Relaxed structures from a DFT study of Cu substituting for Ru at the Σ3 (112)[1-10] symmetric tilt grain boundary in CsCl-type RuAl

They can include metastable forms and reference structures, such as a clean host or a free molecule. Learned potentials proposed many of the starting structures, and made any amorphous part.

A slab (Al88CuRu87, net moment 6.1 μB), relaxed in r2SCAN with the first 24 atoms held:
176
Lattice="8.4373 5.1668 0 -8.4373 5.1668 0 0 0 38.54" pbc="T T F"
Al -1.054 2.571 17.3
Al 3.165 2.571 17.3
Al -1.054 7.738 17.3
Al 3.165 7.738 17.3
Ru -5.272 5.135 17.399
Ru -1.054 5.135 17.399
Ru 3.165 5.136 17.399
Ru 7.383 5.135 17.399
Al 1.055 0.956 18.665
Ru -3.163 3.521 18.657
Ru 1.055 3.522 18.657
Ru 5.274 3.521 18.657
Al -3.163 6.123 18.665
Al 1.055 6.123 18.665
Al 5.274 6.123 18.665
Ru 1.055 8.688 18.657
Ru -5.272 5.139 19.915
Ru -1.054 5.139 19.915
Ru 3.165 5.139 19.915
Ru 7.383 5.139 19.915
Al -1.054 2.576 20.02
Al 3.165 2.576 20.02
Al -1.054 7.743 20.02
Al 3.165 7.743 20.02
Al 1.009 2.394 6.475
Ru -3.161 5.276 6.451
Al 1.098 7.56 6.475
Al -3.164 2.796 6.586
Ru -7.404 5.02 6.577
Ru 1.081 5.019 6.576
Al -3.164 7.821 6.594
Ru -5.322 3.516 7.537
Ru -1.008 3.515 7.538
Ru 3.086 3.496 7.544
Ru -0.978 8.664 7.545
Al -1.078 0.933 7.663
Al -5.228 6.078 7.66
Al -1.095 6.078 7.66
Al 3.189 6.101 7.664
Al 5.274 4.335 8.793
Al -3.163 4.365 8.841
Ru 5.274 6.921 8.823
Ru 1.06 1.683 8.863
Ru 1.052 6.85 8.863
Ru -3.163 6.942 8.902
Al 1.042 4.271 8.954
Al 1.067 9.438 8.954
Al -1.041 2.605 10.024
Al 3.152 2.611 10.036
Ru 3.186 5.179 10.041
Ru 7.361 5.18 10.042
Al -1.039 7.778 10.036
Al 3.153 7.771 10.025
Ru -5.266 5.181 10.079
Ru -1.061 5.181 10.08
Al 1.042 0.842 11.296
Ru -3.164 3.447 11.269
Ru 1.052 3.421 11.307
Ru 5.274 3.453 11.259
Al -3.163 6.031 11.307
Al 1.069 6.008 11.296
Al 5.274 6.029 11.286
Ru 1.057 8.588 11.306
Ru -1.06 1.732 12.48
Al -5.269 4.312 12.501
Al -1.06 4.313 12.501
Al 3.169 4.319 12.483
Ru -5.279 6.896 12.482
Ru -1.048 6.897 12.483
Ru 3.17 6.899 12.481
Al -1.06 9.486 12.484
Al -3.164 2.574 13.726
Al 1.05 2.562 13.744
Ru -7.386 5.154 13.729
Ru -3.165 5.161 13.728
Ru 1.057 5.154 13.729
Ru 5.273 5.16 13.726
Al -3.163 7.739 13.719
Al 1.059 7.729 13.744
Al -1.056 0.874 14.909
Ru -5.274 3.448 14.926
Ru -1.054 3.449 14.926
Ru 3.166 3.449 14.917
Al -5.276 6.039 14.91
Al -1.055 6.04 14.909
Al 3.162 6.04 14.909
Ru -1.056 8.617 14.917
Al -3.165 4.267 16.14
Al 1.057 4.267 16.141
Al 5.273 4.265 16.14
Al 1.052 9.434 16.141
Ru 1.054 1.68 16.207
Ru -3.165 6.844 16.199
Ru 1.053 6.847 16.207
Ru 5.272 6.846 16.203
Ru 1.054 1.69 21.119
Ru -3.165 6.856 21.119
Ru 1.054 6.857 21.119
Ru 5.272 6.856 21.118
Al -3.164 4.276 21.176
Al 1.055 4.277 21.177
Al 5.273 4.277 21.177
Al 1.054 9.444 21.177
Al -1.056 0.877 22.4
Ru -5.274 3.458 22.394
Ru -1.054 3.458 22.394
Ru 3.163 3.458 22.396
Al -5.275 6.045 22.401
Al -1.055 6.045 22.401
Al 3.163 6.044 22.4
Ru -1.054 8.625 22.396
Al -3.163 2.583 23.589
Al 1.054 2.585 23.594
Ru -7.384 5.173 23.595
Ru -3.164 5.172 23.592
Ru 1.055 5.173 23.596
Ru 5.273 5.172 23.595
Al -3.164 7.749 23.589
Al 1.056 7.752 23.594
Ru -1.055 1.735 24.824
Al -5.274 4.318 24.82
Al -1.053 4.318 24.819
Al 3.163 4.32 24.826
Ru -5.274 6.904 24.825
Ru -1.052 6.903 24.825
Ru 3.167 6.902 24.824
Al -1.053 9.487 24.826
Al 1.053 0.865 26.035
Ru -3.163 3.442 26.044
Ru 5.274 3.44 26.042
Al -3.163 6.026 26.025
Al 1.059 6.032 26.035
Al 5.275 6.025 26.034
Ru 1.055 3.446 26.052
Ru 1.056 8.613 26.052
Ru -5.273 5.169 27.246
Ru -1.052 5.169 27.245
Al 3.167 7.754 27.25
Al -1.055 2.586 27.25
Al 3.163 2.594 27.259
Ru 3.16 5.167 27.259
Ru 7.39 5.167 27.26
Al -1.051 7.76 27.259
Ru 1.053 1.748 28.475
Al -3.162 4.337 28.501
Al 1.052 4.343 28.519
Al 5.276 4.315 28.476
Ru -3.163 6.903 28.455
Ru 1.058 6.915 28.475
Ru 5.274 6.9 28.468
Al 1.062 9.509 28.52
Al -5.27 6.025 29.621
Al -1.055 6.025 29.62
Al -1.044 0.87 29.657
Ru -5.256 3.464 29.667
Ru -1.068 3.465 29.667
Ru 3.153 3.452 29.7
Al 3.154 6.036 29.656
Ru -1.041 8.619 29.701
Al -3.161 2.658 30.9
Al 1.016 2.687 30.908
Ru 5.272 5.234 30.921
Al -3.163 7.834 30.857
Al 1.097 7.854 30.908
Ru -7.361 5.287 31.027
Ru -3.163 5.291 31.018
Ru 1.032 5.288 31.026
Ru -1.09 1.643 32.048
Al -5.261 4.191 32.04
Al -1.065 4.189 32.041
Ru -5.281 6.807 31.988
Ru -1.046 6.806 31.988
Ru 3.206 6.81 32.048
Al 3.172 4.24 32.074
Al -1.066 9.406 32.075
Cu 5.276 5.913 33.252

A slab (Al88CuRu87, net moment 8.8 μB), relaxed in r2SCAN with the first 24 atoms held:
176
Lattice="8.4373 5.1668 0 -8.4373 5.1668 0 0 0 38.54" pbc="T T F"
Al -1.054 2.571 17.3
Al 3.165 2.571 17.3
Al -1.054 7.738 17.3
Al 3.165 7.738 17.3
Ru -5.272 5.135 17.399
Ru -1.054 5.135 17.399
Ru 3.165 5.136 17.399
Ru 7.383 5.135 17.399
Al 1.055 0.956 18.665
Ru -3.163 3.521 18.657
Ru 1.055 3.522 18.657
Ru 5.274 3.521 18.657
Al -3.163 6.123 18.665
Al 1.055 6.123 18.665
Al 5.274 6.123 18.665
Ru 1.055 8.688 18.657
Ru -5.272 5.139 19.915
Ru -1.054 5.139 19.915
Ru 3.165 5.139 19.915
Ru 7.383 5.139 19.915
Al -1.054 2.576 20.02
Al 3.165 2.576 20.02
Al -1.054 7.743 20.02
Al 3.165 7.743 20.02
Al -3.165 2.478 6.499
Al 1.054 2.477 6.499
Ru -7.38 5.082 6.529
Ru -3.161 5.083 6.529
Ru 1.057 5.082 6.529
Ru 5.276 5.083 6.529
Al -3.165 7.644 6.5
Al 1.054 7.644 6.499
Ru -5.274 3.549 7.522
Ru -1.055 3.549 7.522
Ru 3.163 3.549 7.522
Ru -1.055 8.715 7.522
Al -1.052 0.948 7.648
Al -5.271 6.115 7.648
Al -1.052 6.115 7.648
Al 3.166 6.115 7.648
Ru 1.056 1.722 8.864
Al -3.163 4.295 8.901
Al 1.055 4.295 8.901
Al 5.274 4.295 8.901
Ru -3.162 6.889 8.864
Ru 1.056 6.889 8.864
Ru 5.275 6.889 8.864
Al 1.055 9.462 8.901
Al -1.053 2.616 10.022
Al 3.166 2.616 10.023
Al -1.053 7.783 10.023
Al 3.166 7.783 10.022
Ru -5.272 5.186 10.065
Ru -1.054 5.186 10.065
Ru 3.165 5.186 10.065
Ru 7.383 5.186 10.065
Al 1.056 0.853 11.297
Ru -3.163 3.433 11.286
Ru 1.055 3.433 11.286
Ru 5.274 3.433 11.286
Al -3.163 6.019 11.297
Al 1.056 6.019 11.297
Al 5.275 6.019 11.297
Ru 1.055 8.6 11.286
Ru -1.054 1.73 12.478
Al -5.273 4.315 12.492
Al -1.054 4.315 12.493
Al 3.164 4.315 12.493
Ru -5.272 6.897 12.478
Ru -1.054 6.897 12.478
Ru 3.165 6.897 12.478
Al -1.054 9.482 12.493
Al -3.163 2.567 13.734
Al 1.056 2.567 13.734
Ru -7.383 5.157 13.729
Ru -3.164 5.157 13.729
Ru 1.055 5.157 13.729
Ru 5.273 5.158 13.729
Al -3.163 7.734 13.734
Al 1.056 7.733 13.734
Al -1.056 0.875 14.909
Ru -5.273 3.45 14.921
Ru -1.054 3.45 14.921
Ru 3.165 3.45 14.921
Al -5.275 6.042 14.909
Al -1.056 6.042 14.909
Al 3.162 6.042 14.908
Ru -1.054 8.617 14.921
Al -3.164 4.267 16.142
Al 1.054 4.267 16.141
Al 5.273 4.267 16.141
Al 1.055 9.434 16.141
Ru 1.054 1.681 16.205
Ru -3.165 6.848 16.205
Ru 1.053 6.847 16.205
Ru 5.272 6.847 16.205
Ru 1.053 1.69 21.119
Ru -3.165 6.855 21.118
Ru 1.054 6.857 21.119
Ru 5.272 6.852 21.118
Al -3.165 4.274 21.177
Al 1.053 4.277 21.177
Al 5.273 4.275 21.178
Al 1.055 9.444 21.177
Al -1.058 0.877 22.403
Ru -5.275 3.457 22.396
Ru -1.054 3.457 22.397
Ru 3.162 3.456 22.395
Al -5.276 6.043 22.399
Al -1.056 6.043 22.4
Al 3.163 6.044 22.403
Ru -1.053 8.623 22.394
Al -3.165 2.576 23.58
Al 1.055 2.584 23.593
Ru -7.384 5.172 23.596
Ru -3.165 5.168 23.593
Ru 1.054 5.172 23.595
Ru 5.272 5.167 23.598
Al -3.164 7.749 23.589
Al 1.054 7.75 23.592
Ru -1.052 1.737 24.826
Al -5.276 4.324 24.829
Al -1.053 4.324 24.829
Al 3.163 4.318 24.823
Ru -5.272 6.903 24.821
Ru -1.056 6.903 24.822
Ru 3.162 6.904 24.826
Al -1.055 9.485 24.823
Al 1.059 0.865 26.035
Ru -3.164 3.435 26.025
Ru 5.273 3.444 26.041
Al -3.163 6.02 26.027
Al 1.05 6.031 26.035
Al 5.274 6.023 26.031
Ru 1.057 8.613 26.049
Ru 1.052 3.446 26.05
Al 3.155 2.588 27.245
Ru 3.162 5.173 27.248
Ru 7.385 5.173 27.248
Al -1.044 7.754 27.246
Al -1.061 2.6 27.258
Ru -5.275 5.174 27.268
Ru -1.052 5.173 27.269
Al 3.172 7.768 27.258
Al -3.163 4.31 28.434
Ru 1.038 1.75 28.472
Al 1.056 4.34 28.518
Al 5.274 4.34 28.499
Ru -3.164 6.903 28.466
Ru 1.073 6.917 28.473
Ru 5.273 6.908 28.466
Al 1.055 9.507 28.517
Al -1.072 0.861 29.633
Al -5.306 6.047 29.637
Al -1.021 6.047 29.636
Al 3.182 6.027 29.635
Ru -5.248 3.475 29.713
Ru -1.08 3.474 29.714
Ru 3.183 3.451 29.66
Ru -1.072 8.618 29.661
Al -3.164 2.582 30.901
Al 1.097 2.679 30.901
Al -3.162 7.801 30.889
Al 1.014 7.845 30.902
Cu -3.163 5.22 30.958
Ru 5.274 5.234 31.008
Ru -7.422 5.283 31.016
Ru 1.091 5.282 31.015
Ru -1.022 1.63 32.01
Al 3.184 4.171 32.039
Ru -5.218 6.766 31.998
Ru -1.107 6.766 31.998
Ru 3.134 6.799 32.01
Al -1.076 9.334 32.041
Al -5.348 4.205 32.082
Al -0.982 4.204 32.082
